Relaxed crystal structures

Ca10VO4(PO4)5F2 (Pm), relaxed in r2SCAN:
{"group": "Pm", "cell": {"a": 9.405, "b": 6.882, "c": 9.417, "beta": 119.63}, "sites": [["Ca", "1a", 0, 0, 0], ["Ca", "1a", 0.2407, 0, 0.5007], ["Ca", "1a", 0.4841, 0, 0.2568], ["Ca", "1b", 0.242, 0.5, 0.0059], ["Ca", "1b", 0.485, 0.5, 0.4987], ["Ca", "1b", 1.002, 0.5, 0.2528], ["Ca", "2c", 0.5713, 0.2522, 0.9161], ["Ca", "2c", 0.9087, 0.2496, 0.5907], ["V", "1a", 0.8439, 0, 0.2226], ["P", "1a", 0.2688, 0, 0.8864], ["P", "1a", 0.6107, 0, 0.6529], ["P", "1b", 0.2123, 0.5, 0.6206], ["P", "1b", 0.6411, 0.5, 0.2822], ["P", "1b", 0.8684, 0.5, 0.8489], ["O", "1a", 0.0824, 0, 0.7736], ["O", "1a", 0.3596, 0, 0.7871], ["O", "1a", 0.6346, 0, 0.1188], ["O", "1a", 0.7068, 0, 0.8419], ["O", "1a", 0.7267, 0, 0.582], ["O", "1a", 0.929, 0, 0.4301], ["O", "1b", 0.1179, 0.5, 0.7163], ["O", "1b", 0.3977, 0.5, 0.7386], ["O", "1b", 0.5701, 0.5, 0.0957], ["O", "1b", 0.7507, 0.5, 0.9174], ["O", "1b", 0.7723, 0.5, 0.6597], ["O", "1b", 0.8306, 0.5, 0.3735], ["O", "2c", 0.1599, 0.3204, 0.5087], ["O", "2c", 0.3223, 0.1804, 0.9976], ["O", "2c", 0.4986, 0.1801, 0.5962], ["O", "2c", 0.5842, 0.3194, 0.3376], ["O", "2c", 0.9058, 0.1939, 0.1572], ["O", "2c", 0.9807, 0.3203, 0.9037], ["F", "1a", 0.2384, 0, 0.2539], ["F", "1b", 0.2446, 0.5, 0.2509]]}

CaCuVO4F (C2/c), relaxed in r2SCAN:
{"group": "C2/c", "cell": {"a": 6.607, "b": 9.443, "c": 7.046, "beta": 114.63}, "sites": [["Ca", "4e", 0, 0.1772, 0.25], ["Cu", "4b", 0.5, 0, 0.5], ["V", "4e", 0, 0.1583, 0.75], ["F", "4e", 0.5, 0.0815, 0.75], ["O", "8f", 0.1933, 0.0427, 0.9186], ["O", "8f", 0.3921, 0.2398, 0.3848]]}

TlCaVO5 (C2/c), relaxed in r2SCAN:
{"group": "C2/c", "cell": {"a": 7.007, "b": 9.54, "c": 7.08, "beta": 109.88}, "sites": [["Ca", "4e", 0, 0.1574, 0.25], ["Tl", "4b", 0.5, 0, 0.5], ["V", "4e", 0, 0.1766, 0.75], ["O", "4e", 0.5, 0.1046, 0.75], ["O", "8f", 0.1495, 0.0664, 0.9307], ["O", "8f", 0.3615, 0.2195, 0.3538]]}

TlSrVO5 (C2/c), relaxed in r2SCAN:
{"group": "C2/c", "cell": {"a": 7.145, "b": 9.89, "c": 7.118, "beta": 110.25}, "sites": [["Sr", "4e", 0, 0.1573, 0.25], ["Tl", "4b", 0.5, 0, 0.5], ["V", "4e", 0, 0.1795, 0.75], ["O", "4e", 0.5, 0.0966, 0.75], ["O", "8f", 0.1543, 0.0742, 0.9279], ["O", "8f", 0.3745, 0.2209, 0.3648]]}

TlSr2InV2O10 (P-1), relaxed in r2SCAN:
{"group": "P-1", "cell": {"a": 5.989, "b": 6.056, "c": 7.202, "alpha": 102.08, "beta": 101.77, "gamma": 107.73}, "sites": [["Sr", "2i", 0.8231, 0.1472, 0.2659], ["Tl", "1h", 0.5, 0.5, 0.5], ["In", "1e", 0.5, 0.5, 0], ["V", "2i", 0.8374, 0.1983, 0.7564], ["O", "2i", 0.4252, 0.6065, 0.7522], ["O", "2i", 0.1112, 0.2389, 0.9182], ["O", "2i", 0.7711, 0.9379, 0.5744], ["O", "2i", 0.1329, 0.5803, 0.3576], ["O", "2i", 0.3877, 0.8107, 0.1229]]}

SrInVO5 (C2/c), relaxed in r2SCAN:
{"group": "C2/c", "cell": {"a": 7.06, "b": 9.585, "c": 7.246, "beta": 111.45}, "sites": [["Sr", "4e", 0, 0.1668, 0.25], ["In", "4b", 0.5, 0, 0.5], ["V", "4e", 0, 0.1803, 0.75], ["O", "4e", 0.5, 0.0857, 0.75], ["O", "8f", 0.1677, 0.0718, 0.9192], ["O", "8f", 0.3858, 0.2158, 0.3729]]}

TlSr2ScV2O10 (P-1), relaxed in r2SCAN:
{"group": "P-1", "cell": {"a": 5.92, "b": 6.012, "c": 7.273, "alpha": 102.21, "beta": 101.86, "gamma": 107.19}, "sites": [["Sr", "2i", 0.8143, 0.1458, 0.2707], ["Tl", "1h", 0.5, 0.5, 0.5], ["Sc", "1e", 0.5, 0.5, 0], ["V", "2i", 0.8432, 0.2041, 0.7597], ["O", "2i", 0.4304, 0.5971, 0.7535], ["O", "2i", 0.1225, 0.2436, 0.9148], ["O", "2i", 0.7716, 0.9412, 0.5796], ["O", "2i", 0.128, 0.5766, 0.3564], ["O", "2i", 0.3822, 0.7982, 0.1185]]}

TlSr2ScV2O10 (P-1), relaxed in B3LYP:
{"group": "P-1", "cell": {"a": 5.97, "b": 6.067, "c": 7.365, "alpha": 102.35, "beta": 101.85, "gamma": 106.83}, "sites": [["Sr", "2i", 0.8102, 0.1469, 0.2703], ["Tl", "1h", 0.5, 0.5, 0.5], ["Sc", "1e", 0.5, 0.5, 0], ["V", "2i", 0.8467, 0.2059, 0.7595], ["O", "2i", 0.4347, 0.5962, 0.7535], ["O", "2i", 0.1258, 0.2439, 0.9086], ["O", "2i", 0.773, 0.9448, 0.5833], ["O", "2i", 0.1275, 0.5779, 0.3555], ["O", "2i", 0.3747, 0.7941, 0.1175]]}

Sr2HgTiV2O10 (P-1), relaxed in B3LYP:
{"group": "P-1", "cell": {"a": 5.868, "b": 6.034, "c": 7.284, "alpha": 100.71, "beta": 101.3, "gamma": 106.34}, "sites": [["Sr", "2i", 0.7897, 0.1352, 0.2733], ["Hg", "1h", 0.5, 0.5, 0.5], ["Ti", "1e", 0.5, 0.5, 0], ["V", "2i", 0.8672, 0.2287, 0.7711], ["O", "2i", 0.4487, 0.5869, 0.7679], ["O", "2i", 0.1519, 0.2506, 0.9141], ["O", "2i", 0.7831, 0.9771, 0.5941], ["O", "2i", 0.0941, 0.5513, 0.3388], ["O", "2i", 0.3638, 0.7675, 0.103]]}

In2VO4(AsO4) (Amm2), relaxed in B3LYP:
{"group": "Amm2", "cell": {"a": 6.85, "b": 5.681, "c": 8.565}, "sites": [["In", "4c", 0.2479, 0, 0], ["V", "2a", 0, 0, 0.3556], ["As", "2b", 0.5, 0, 0.6526], ["O", "4d", 0, 0.257, 0.4713], ["O", "4e", 0.5, 0.2471, 0.5345], ["O", "4c", 0.1979, 0, 0.2445], ["O", "4c", 0.2946, 0, 0.7572]]}

In2VO4(AsO4) (Amm2), relaxed in r2SCAN:
{"group": "Amm2", "cell": {"a": 6.751, "b": 5.659, "c": 8.382}, "sites": [["In", "4c", 0.2488, 0, 0], ["V", "2a", 0, 0, 0.3605], ["As", "2b", 0.5, 0, 0.6478], ["O", "4d", 0, 0.258, 0.4778], ["O", "4e", 0.5, 0.2473, 0.5273], ["O", "4c", 0.2037, 0, 0.2492], ["O", "4c", 0.2896, 0, 0.7513]]}

Ga2VO4(AsO4) (Amm2), relaxed in r2SCAN:
{"group": "Amm2", "cell": {"a": 6.142, "b": 5.484, "c": 8.063}, "sites": [["Ga", "4c", 0.2465, 0, 0], ["V", "2a", 0, 0, 0.357], ["As", "2b", 0.5, 0, 0.6526], ["O", "4d", 0, 0.2652, 0.4818], ["O", "4e", 0.5, 0.2539, 0.5246], ["O", "4c", 0.2193, 0, 0.2375], ["O", "4c", 0.2731, 0, 0.7649]]}

In2VO4(AsO4) (Pmc21), relaxed in r2SCAN:
{"group": "Pmc2_1", "cell": {"a": 6.808, "b": 5.035, "c": 9.472}, "sites": [["In", "4c", 0.2473, 0.766, 0], ["V", "2a", 0, 0.2582, 0.1823], ["As", "2b", 0.5, 0.2858, 0.8204], ["O", "2a", 0, 0.5877, 0.1199], ["O", "2a", 0, 0.1734, 0.3644], ["O", "4c", 0.2001, 0.1144, 0.1166], ["O", "2b", 0.5, 0.9672, 0.8832], ["O", "2b", 0.5, 0.2994, 0.6383], ["O", "4c", 0.2922, 0.4353, 0.8693]]}

In2VO4(AsO4) (Pmmn), relaxed in r2SCAN:
{"group": "Pmmn", "origin": 2, "cell": {"a": 5.655, "b": 6.757, "c": 8.368}, "sites": [["In", "4e", 0.25, -0.0025, 0.7431], ["V", "2a", 0.25, 0.25, 0.107], ["As", "2b", 0.25, 0.75, 0.3938], ["O", "4f", 0.5074, 0.25, 0.2263], ["O", "4f", 0.4987, 0.75, 0.2749], ["O", "4e", 0.25, 0.0486, 0.9932], ["O", "4e", 0.25, 0.963, 0.4938]]}

In2VO4(AsO4) (Pmma), relaxed in r2SCAN:
{"group": "Pmma", "cell": {"a": 6.766, "b": 5.649, "c": 8.36}, "sites": [["In", "2a", 0, 0, 0], ["In", "2d", 0, 0.5, 0.5], ["V", "2e", 0.25, 0, 0.3599], ["As", "2f", 0.25, 0.5, 0.8529], ["O", "4k", 0.25, 0.2571, 0.4781], ["O", "4k", 0.25, 0.2511, 0.9731], ["O", "4i", 0.0474, 0, 0.2472], ["O", "4j", 0.0379, 0.5, 0.7521]]}
